Relaxed point defects in SiB3 (Imma)

Each is one defect in a periodic cell, named by the atoms that it adds and removes. Nearby atoms may have rearranged, and its site needn't be the most stable one. Unless it was free, the lattice is the bulk crystal's, which may come from another functional.

One interstitial O atom (B96OSi32, charge -2), loosely relaxed in r2SCAN:
129
Lattice="8.3643 0 6.2055 -8.3643 0 6.2055 0 -12.5546 0" pbc="T T T"
Si 0 -8.226 0.005
B -0.005 -11.596 1.712
B -0.004 -7.24 1.712
B -0.027 -5.446 1.661
B -0.03 -0.835 1.662
B -1.47 -12.498 2.135
B 1.447 -12.535 2.132
B -1.47 -6.336 2.131
B 1.447 -6.302 2.135
Si -1.947 -3.139 2.704
B 0.852 -4.878 3.04
Si 1.796 -3.142 3.001
B 0.854 -1.402 3.037
B -0.929 -11.128 3.123
B 0.935 -11.145 3.121
B -0.932 -7.708 3.12
B 0.932 -7.69 3.124
B -0.953 -4.892 3.067
B -0.952 -1.391 3.07
Si -1.939 -9.418 3.514
Si 1.939 -9.418 3.507
B -1.478 -6.275 4.063
B 1.451 -6.238 4.065
B -1.473 -0.004 4.067
B 1.455 -0.045 4.062
B -0.002 -11.683 4.521
B -0.008 -7.153 4.521
B -0.03 -5.355 4.485
B -0.025 -0.927 4.485
O 2.166 -3.139 4.619
B -4.185 -11.696 4.79
B 4.205 -11.682 4.782
B 4.198 -7.153 4.781
B -4.191 -7.14 4.79
B 4.221 -5.355 4.813
B -4.191 -5.33 4.825
B -4.186 -0.952 4.826
B 4.226 -0.925 4.814
B -2.73 -6.26 5.24
B 5.667 -6.277 5.238
B 2.739 -6.237 5.233
B -5.643 -0.036 5.25
B -2.726 -0.023 5.244
B 2.744 -0.041 5.231
B 5.671 -0.006 5.242
B -5.647 -6.243 5.252
Si -6.113 -9.417 5.811
Si -2.252 -9.418 5.815
Si 2.256 -9.417 5.792
Si 6.133 -9.418 5.792
B -5.113 -11.151 6.192
B -3.256 -11.145 6.192
B 3.262 -11.144 6.176
B 5.127 -11.127 6.184
Si -8.352 -10.61 6.211
Si 0.014 -10.611 6.218
Si -0.001 -8.226 6.218
B -5.116 -7.686 6.194
B -3.259 -7.69 6.189
B 3.259 -7.692 6.178
B 5.123 -7.707 6.181
B -3.262 -4.862 6.229
B 5.137 -4.888 6.232
Si -8.323 -4.323 6.188
Si -0.028 -4.308 6.181
Si -8.333 -1.959 6.189
Si -0.036 -1.974 6.181
B -5.114 -1.432 6.248
B -3.26 -1.418 6.232
B 5.137 -1.391 6.235
B -5.115 -4.851 6.25
B 3.326 -4.887 6.262
Si 2.373 -3.14 6.272
B 3.327 -1.395 6.26
Si -2.255 -3.142 6.609
Si 6.134 -3.142 6.598
Si -6.106 -3.14 6.775
B -5.644 -12.539 7.181
B -2.716 -12.536 7.171
B 2.746 -12.528 7.169
B 5.659 -12.501 7.173
B -5.645 -6.295 7.183
B -2.716 -6.301 7.167
B 2.746 -6.306 7.171
B 5.66 -6.336 7.169
B -4.181 -11.624 7.598
B 4.197 -11.593 7.59
B -4.18 -7.211 7.597
B 4.198 -7.242 7.59
B -4.171 -5.408 7.644
B 4.217 -5.445 7.64
B -4.173 -0.873 7.645
B 4.214 -0.835 7.64
B 0.014 -11.622 7.913
B 0.015 -7.214 7.913
B 0.013 -5.411 7.866
B 0.01 -0.87 7.867
B -1.448 -12.535 8.34
B 1.479 -12.536 8.33
B -1.448 -6.3 8.336
B 1.478 -6.301 8.331
Si 1.938 -3.142 8.734
Si -1.895 -3.139 8.897
B -0.909 -11.146 9.321
B 0.949 -11.149 9.318
Si -4.165 -10.61 9.291
Si 4.193 -10.61 9.299
Si -4.18 -8.225 9.291
Si 4.182 -8.226 9.299
B -0.912 -7.691 9.318
B 0.946 -7.686 9.32
B -0.901 -4.864 9.276
B 0.951 -4.851 9.265
Si -4.113 -4.3 9.328
Si 4.156 -4.324 9.319
Si -4.119 -1.98 9.328
Si 4.146 -1.957 9.32
B -0.899 -1.419 9.279
B 0.952 -1.428 9.262
Si -1.917 -9.418 9.691
Si 1.944 -9.419 9.703
B -1.442 -6.258 10.266
B 1.476 -6.246 10.264
B -1.437 -0.022 10.271
B 1.48 -0.038 10.261
B 0.023 -11.695 10.72
B 0.017 -7.141 10.72
B 0.019 -5.331 10.685
B 0.024 -0.95 10.686

One interstitial O atom (B96OSi32), loosely relaxed in r2SCAN:
129
Lattice="8.3643 0 6.2055 -8.3643 0 6.2055 0 -12.5546 0" pbc="T T T"
Si 0.006 -10.608 0.022
Si -0.005 -8.229 0.022
B -0.017 -11.608 1.72
B -0.015 -7.229 1.721
B -0.041 -5.435 1.68
B -0.044 -0.845 1.679
B 1.44 -12.542 2.139
B 1.441 -6.295 2.142
B -1.485 -12.507 2.154
B -1.484 -6.327 2.152
Si -1.955 -3.14 2.717
Si 1.675 -3.139 2.651
B -0.936 -11.129 3.131
B 0.925 -11.145 3.122
B -0.937 -7.706 3.13
B 0.924 -7.69 3.125
B -0.965 -4.891 3.089
B 0.853 -4.864 3.072
Si -4.184 -4.336 3.127
Si -4.194 -1.946 3.127
B -0.966 -1.392 3.09
B 0.852 -1.417 3.069
O 3.266 -3.142 3.32
Si -1.948 -9.418 3.515
Si 1.93 -9.419 3.504
B -1.48 -6.278 4.077
B 1.455 -6.245 4.061
B -1.478 -0.002 4.079
B 1.456 -0.038 4.058
B -0.002 -11.684 4.529
B -0.006 -7.151 4.53
B -0.027 -5.355 4.495
B -0.025 -0.926 4.494
B -4.19 -11.686 4.798
B 4.197 -11.66 4.805
B -4.194 -7.15 4.799
B 4.194 -7.176 4.805
B 4.236 -5.397 4.836
B -4.186 -5.342 4.83
B -4.184 -0.939 4.83
B 4.237 -0.885 4.836
B -2.729 -6.271 5.249
B 2.729 -6.256 5.23
B 2.73 -0.024 5.227
B 5.668 -12.54 5.28
B -5.649 -6.252 5.259
B 5.667 -6.298 5.279
B -5.647 -0.028 5.257
B -2.727 -0.012 5.251
Si -6.121 -9.417 5.815
Si -2.256 -9.418 5.813
Si 2.239 -9.417 5.811
Si 6.123 -9.418 5.82
B -5.119 -11.144 6.2
B -3.263 -11.135 6.198
B 3.247 -11.137 6.193
B 5.109 -11.121 6.215
Si 0.005 -10.609 6.226
Si -0.005 -8.227 6.227
B -5.121 -7.693 6.203
B -3.265 -7.7 6.197
B 3.246 -7.7 6.196
B 5.109 -7.714 6.214
B -5.11 -4.86 6.246
B -3.25 -4.871 6.23
B 3.275 -4.871 6.215
B 5.128 -4.886 6.241
Si 0.001 -4.335 6.189
Si -0.01 -1.946 6.189
Si 8.335 -1.941 6.188
B -5.111 -1.422 6.244
B -3.251 -1.41 6.231
B 3.273 -1.412 6.212
B 5.126 -1.394 6.242
Si -6.157 -3.14 6.592
Si -2.247 -3.141 6.621
Si 2.269 -3.141 6.591
Si 6.114 -3.142 6.614
B -5.652 -12.539 7.185
B -2.718 -12.524 7.17
B 2.718 -12.536 7.163
B 5.636 -12.511 7.194
B -5.651 -6.295 7.187
B -2.717 -6.313 7.169
B 2.719 -6.298 7.166
B 5.638 -6.326 7.192
B -4.188 -11.616 7.604
B 4.168 -11.611 7.605
B -4.187 -7.22 7.604
B 4.17 -7.225 7.606
B -4.169 -5.421 7.637
B 4.182 -5.417 7.633
B -4.171 -0.86 7.637
B 4.178 -0.864 7.633
B 0.004 -11.616 7.924
B 0.006 -7.219 7.924
B 0.006 -5.414 7.889
B 0.003 -0.866 7.888
B -1.46 -12.526 8.347
B 1.465 -12.535 8.342
B -1.459 -6.307 8.346
B 1.467 -6.302 8.344
Si -1.925 -3.139 8.924
Si 1.938 -3.141 8.913
B -0.919 -11.138 9.332
B 0.938 -11.143 9.328
Si -4.172 -10.605 9.301
Si 4.17 -10.61 9.306
Si -4.183 -8.231 9.301
Si 4.163 -8.227 9.307
B -0.921 -7.698 9.331
B 0.937 -7.692 9.331
B -0.914 -4.876 9.294
B 0.933 -4.867 9.293
B -0.914 -1.405 9.295
B 0.933 -1.412 9.29
Si -3.974 -4.455 9.36
Si -3.978 -1.826 9.358
Si -1.926 -9.417 9.722
Si 1.934 -9.418 9.722
B -1.453 -6.272 10.286
B 1.467 -6.256 10.281
B -1.452 -0.007 10.287
B 1.469 -0.026 10.278
B 0.013 -11.682 10.733
B 0.01 -7.153 10.733
B 0.002 -5.347 10.7
B 0.004 -0.933 10.699
Si -0.018 -4.339 12.394

One interstitial O atom (B96OSi32, charge +2), loosely relaxed in r2SCAN:
129
Lattice="8.3643 0 6.2055 -8.3643 0 6.2055 0 -12.5546 0" pbc="T T T"
Si 0.013 -10.606 0.03
Si 0.006 -8.233 0.028
B -0.007 -11.605 1.727
B -0.007 -7.228 1.727
B -0.034 -5.442 1.685
B -0.035 -0.837 1.687
B -1.476 -12.505 2.16
B 1.45 -12.536 2.151
B -1.475 -6.328 2.158
B 1.451 -6.3 2.151
Si -1.946 -3.138 2.728
Si 1.661 -3.139 2.688
B -0.927 -11.128 3.135
B 0.933 -11.139 3.131
B -0.929 -7.705 3.132
B 0.932 -7.695 3.132
B -0.96 -4.886 3.093
B 0.864 -4.88 3.076
Si -4.178 -4.331 3.134
Si -4.188 -1.947 3.134
B -0.96 -1.393 3.096
B 0.865 -1.4 3.077
O 3.3 -3.145 3.189
Si -1.934 -9.417 3.517
Si 1.936 -9.418 3.515
B -1.469 -12.553 4.08
B -1.472 -6.278 4.08
B 1.46 -6.247 4.068
B 1.461 -0.032 4.07
B 0.004 -11.681 4.537
B 0.002 -7.153 4.537
B -0.024 -5.356 4.501
B -0.021 -0.925 4.502
B -4.186 -11.699 4.81
B 4.2 -11.66 4.807
B 4.199 -7.172 4.806
B -4.19 -7.133 4.811
B -4.174 -5.334 4.842
B -4.173 -0.946 4.841
B 4.228 -5.399 4.858
B 4.23 -0.883 4.856
B 2.731 -6.253 5.239
B 2.732 -0.024 5.237
B 5.677 -12.544 5.281
B -5.647 -6.255 5.279
B -2.715 -6.269 5.256
B 5.677 -6.294 5.279
B -5.642 -0.023 5.276
B -2.713 -0.011 5.258
Si -6.113 -9.416 5.826
Si -2.243 -9.418 5.813
Si 2.248 -9.417 5.812
Si 6.131 -9.418 5.814
B -5.109 -11.136 6.207
B -3.254 -11.126 6.195
B 3.248 -11.135 6.201
B 5.118 -11.118 6.223
Si 0.014 -10.604 6.236
Si 0.003 -8.23 6.236
B -5.112 -7.698 6.209
B -3.254 -7.707 6.193
B 3.247 -7.702 6.203
B 5.116 -7.715 6.218
B -3.235 -4.872 6.238
B 3.276 -4.865 6.226
B 5.138 -4.881 6.249
Si 0.013 -4.331 6.198
Si 8.328 -4.345 6.2
Si 0.002 -1.943 6.198
Si 8.32 -1.937 6.202
B -3.235 -1.407 6.239
B 3.275 -1.415 6.223
B -5.102 -4.852 6.277
B -5.101 -1.425 6.274
B 5.135 -1.396 6.25
Si -6.164 -3.139 6.529
Si -2.234 -3.14 6.617
Si 2.272 -3.14 6.606
Si 6.115 -3.138 6.628
B -5.646 -12.529 7.196
B -2.702 -12.516 7.165
B 2.721 -12.539 7.169
B 5.646 -12.515 7.198
B -5.645 -6.303 7.197
B -2.701 -6.318 7.165
B 2.723 -6.294 7.174
B 5.648 -6.321 7.195
B -4.176 -11.605 7.608
B 4.175 -11.628 7.602
B -4.177 -7.227 7.607
B 4.181 -7.207 7.601
B -4.142 -5.451 7.639
B 4.19 -5.415 7.642
B 4.186 -0.866 7.642
B -4.144 -0.831 7.638
B 0.015 -11.617 7.932
B 0.017 -7.217 7.931
B 0.014 -5.415 7.895
B 0.01 -0.865 7.895
B -1.448 -12.522 8.358
B 1.476 -12.536 8.35
B -1.447 -6.309 8.356
B 1.476 -6.298 8.352
Si 1.946 -3.14 8.928
Si -1.903 -3.138 8.956
B -0.911 -11.133 9.341
B 0.95 -11.141 9.332
Si -4.164 -10.599 9.307
Si 4.175 -10.6 9.306
Si -4.173 -8.238 9.308
Si 4.172 -8.234 9.309
B -0.912 -7.701 9.337
B 0.947 -7.69 9.335
B -0.901 -4.882 9.302
B 0.943 -4.865 9.3
B -0.901 -1.398 9.305
B 0.943 -1.412 9.297
Si -3.925 -4.455 9.354
Si -3.932 -1.822 9.354
Si -1.914 -9.416 9.731
Si 1.939 -9.418 9.721
B -1.445 -6.273 10.292
B 1.475 -6.251 10.287
B -1.444 -0.004 10.295
B 1.478 -0.031 10.285
B 0.023 -11.678 10.743
B 0.018 -7.154 10.743
B 0.013 -5.352 10.704
B 0.017 -0.925 10.705

One interstitial O atom (B96OSi32, charge -1, atomic moments summing to 0.5 μB), loosely relaxed in r2SCAN:
129
Lattice="8.3643 0 6.2055 -8.3643 0 6.2055 0 -12.5546 0" pbc="T T T"
Si 0.007 -10.608 0.009
Si -0.004 -8.228 0.008
B -0.01 -11.593 1.712
B -0.01 -7.242 1.711
B -0.037 -5.452 1.655
B -0.04 -0.83 1.655
B -1.477 -12.496 2.134
B 1.444 -12.534 2.123
B -1.477 -6.339 2.131
B 1.444 -6.303 2.125
Si -1.938 -3.14 2.695
Si 1.793 -3.141 2.911
B 0.851 -4.877 3.023
B 0.852 -1.404 3.02
B -0.93 -11.129 3.125
B 0.933 -11.146 3.12
B -0.932 -7.708 3.122
B 0.931 -7.689 3.121
B -0.955 -4.897 3.065
Si -4.16 -4.334 3.117
Si -4.17 -1.947 3.118
B -0.955 -1.386 3.067
Si -1.941 -9.418 3.52
Si 1.941 -9.418 3.491
B -1.473 -6.274 4.066
B 1.452 -6.235 4.057
B -1.47 -0.007 4.069
B 1.455 -0.048 4.056
B 0.001 -11.688 4.521
B -0.003 -7.148 4.52
B -0.021 -5.347 4.479
O 2.242 -3.134 4.525
B -0.019 -0.935 4.48
B -4.179 -11.691 4.791
B 4.195 -11.688 4.783
B -4.184 -7.145 4.789
B 4.191 -7.148 4.781
B -4.18 -5.337 4.826
B 4.209 -5.345 4.815
B -4.176 -0.944 4.827
B 4.214 -0.936 4.817
B -2.721 -6.265 5.243
B 5.658 -6.27 5.242
B -5.64 -6.248 5.249
B 2.731 -6.242 5.232
B -5.638 -0.032 5.248
B -2.719 -0.017 5.246
B 2.734 -0.04 5.231
B 5.661 -0.013 5.246
Si -6.114 -9.417 5.813
Si -2.243 -9.417 5.819
Si 2.249 -9.418 5.801
Si 6.125 -9.418 5.789
Si 2.346 -3.141 6.137
B -5.109 -11.148 6.192
B -3.252 -11.14 6.193
B 3.255 -11.145 6.176
B 5.116 -11.13 6.185
Si 0.014 -10.614 6.219
Si 0.001 -8.224 6.218
B -5.11 -7.688 6.194
B -3.253 -7.693 6.19
B 3.254 -7.693 6.177
B 5.115 -7.705 6.181
B -5.106 -4.856 6.243
B -3.25 -4.866 6.228
B 5.128 -4.88 6.235
Si -8.336 -4.327 6.187
Si -0.008 -4.321 6.192
Si -0.02 -1.96 6.193
B -5.105 -1.427 6.241
B -3.249 -1.413 6.231
B 5.128 -1.399 6.239
B 3.3 -4.891 6.275
B 3.302 -1.391 6.275
Si -2.241 -3.141 6.607
Si 6.13 -3.141 6.596
Si -6.107 -3.14 6.713
B -5.641 -12.54 7.178
B -2.711 -12.531 7.172
B 2.736 -12.524 7.174
B 5.65 -12.505 7.172
B -5.641 -6.295 7.179
B -2.71 -6.305 7.168
B 2.737 -6.311 7.175
B 5.651 -6.331 7.168
B -4.179 -11.623 7.598
B 4.188 -11.596 7.591
B -4.177 -7.212 7.597
B 4.19 -7.239 7.59
B -4.164 -5.411 7.639
B 4.207 -5.44 7.641
B -4.166 -0.87 7.641
B 4.204 -0.84 7.643
B 0.015 -11.621 7.918
B 0.016 -7.215 7.917
B 0.016 -5.412 7.875
B 0.014 -0.87 7.877
B -1.448 -12.535 8.344
B 1.479 -12.53 8.341
B -1.448 -6.3 8.34
B 1.48 -6.306 8.342
Si -1.888 -3.14 8.9
Si 1.962 -3.14 8.99
B -0.914 -11.144 9.324
B 0.944 -11.142 9.325
Si -4.173 -10.612 9.292
Si 4.192 -10.611 9.299
Si -4.183 -8.225 9.29
Si 4.183 -8.225 9.298
B -0.915 -7.693 9.321
B 0.943 -7.692 9.326
B -0.903 -4.865 9.282
B 0.944 -4.872 9.274
Si -4.104 -4.305 9.317
Si -4.111 -1.976 9.319
B -0.902 -1.417 9.286
B 0.946 -1.407 9.274
Si -1.928 -9.418 9.693
Si 1.947 -9.418 9.708
B -1.448 -6.259 10.27
B 1.475 -6.258 10.272
B -1.445 -0.022 10.273
B 1.477 -0.023 10.271
B 0.015 -11.688 10.726
B 0.011 -7.147 10.725
B 0.015 -5.339 10.692
B 0.018 -0.941 10.694
Si 0.018 -1.955 12.394

One interstitial O atom (B96OSi32, charge +1, atomic moments summing to 0.7 μB), loosely relaxed in r2SCAN:
129
Lattice="8.3643 0 6.2055 -8.3643 0 6.2055 0 -12.5546 0" pbc="T T T"
Si 0.005 -10.607 0.023
Si -0.005 -8.232 0.022
B -0.017 -11.605 1.721
B -0.015 -7.231 1.721
B -0.042 -5.441 1.678
B -0.044 -0.839 1.679
B 1.441 -12.537 2.142
B 1.443 -6.3 2.143
B -1.485 -12.506 2.154
B -1.484 -6.329 2.152
Si -1.956 -3.139 2.717
Si 1.656 -3.14 2.672
B -0.935 -11.129 3.131
B 0.924 -11.141 3.125
B -0.937 -7.706 3.129
B 0.924 -7.694 3.127
B -0.967 -4.889 3.087
B 0.854 -4.878 3.069
Si -4.186 -4.334 3.129
Si -4.196 -1.946 3.128
B -0.967 -1.393 3.09
B 0.854 -1.404 3.069
O 3.277 -3.143 3.232
Si -1.948 -9.418 3.511
Si 1.931 -9.419 3.511
B -1.48 -6.278 4.076
B 1.453 -6.248 4.062
B -1.478 -0.001 4.076
B 1.454 -0.034 4.062
B -0.003 -11.683 4.531
B -0.006 -7.153 4.531
B -0.029 -5.355 4.495
B -0.027 -0.926 4.496
B -4.193 -11.692 4.801
B 4.194 -11.662 4.802
B 4.191 -7.173 4.802
B -4.196 -7.143 4.801
B 4.226 -5.394 4.844
B -4.185 -5.337 4.834
B -4.183 -0.945 4.834
B 4.228 -0.888 4.843
B -2.726 -6.27 5.25
B 2.726 -6.255 5.232
B 2.727 -0.025 5.23
B 5.667 -12.544 5.277
B -5.651 -6.254 5.267
B 5.666 -6.294 5.275
B -5.649 -0.026 5.265
B -2.724 -0.012 5.252
Si -6.12 -9.417 5.814
Si -2.253 -9.419 5.812
Si 2.24 -9.417 5.805
Si 6.122 -9.418 5.817
B -5.118 -11.14 6.201
B -3.263 -11.132 6.194
B 3.244 -11.137 6.194
B 5.108 -11.121 6.215
Si 0.006 -10.606 6.229
Si -0.004 -8.23 6.229
B -5.119 -7.697 6.203
B -3.263 -7.704 6.192
B 3.243 -7.7 6.196
B 5.107 -7.714 6.212
B -3.246 -4.872 6.232
B 3.271 -4.868 6.219
B 5.128 -4.885 6.243
Si 0.002 -4.333 6.191
Si 8.326 -4.343 6.192
Si -0.008 -1.945 6.191
Si 8.315 -1.938 6.193
B -3.246 -1.409 6.234
B 3.269 -1.414 6.215
B 5.126 -1.395 6.244
B -5.109 -4.859 6.262
B -5.108 -1.422 6.261
Si -6.169 -3.141 6.537
Si -2.244 -3.141 6.617
Si 2.265 -3.14 6.6
Si 6.108 -3.141 6.62
B -5.652 -12.533 7.189
B -2.713 -12.52 7.164
B 2.716 -12.538 7.164
B 5.636 -12.512 7.193
B -5.651 -6.301 7.19
B -2.713 -6.317 7.163
B 2.717 -6.297 7.167
B 5.638 -6.325 7.191
B -4.185 -11.609 7.604
B 4.167 -11.618 7.601
B -4.184 -7.225 7.603
B 4.17 -7.218 7.602
B -4.157 -5.438 7.637
B 4.182 -5.417 7.636
B 4.178 -0.865 7.635
B -4.159 -0.845 7.637
B 0.006 -11.617 7.926
B 0.007 -7.219 7.926
B 0.006 -5.415 7.889
B 0.003 -0.866 7.889
B -1.458 -12.524 8.35
B 1.467 -12.536 8.344
B -1.457 -6.309 8.348
B 1.467 -6.301 8.346
Si -1.917 -3.139 8.935
Si 1.937 -3.141 8.912
B -0.919 -11.136 9.334
B 0.94 -11.143 9.329
Si -4.171 -10.602 9.302
Si 4.165 -10.607 9.303
Si -4.182 -8.235 9.302
Si 4.161 -8.23 9.305
B -0.92 -7.7 9.332
B 0.938 -7.691 9.331
B -0.911 -4.879 9.294
B 0.934 -4.867 9.294
B -0.911 -1.403 9.297
B 0.934 -1.413 9.291
Si -3.952 -4.456 9.353
Si -3.955 -1.824 9.353
Si -1.926 -9.417 9.719
Si 1.933 -9.419 9.723
B -1.454 -6.272 10.286
B 1.467 -6.254 10.283
B -1.453 -0.007 10.288
B 1.469 -0.029 10.281
B 0.013 -11.681 10.736
B 0.009 -7.154 10.736
B 0.004 -5.35 10.698
B 0.007 -0.93 10.699
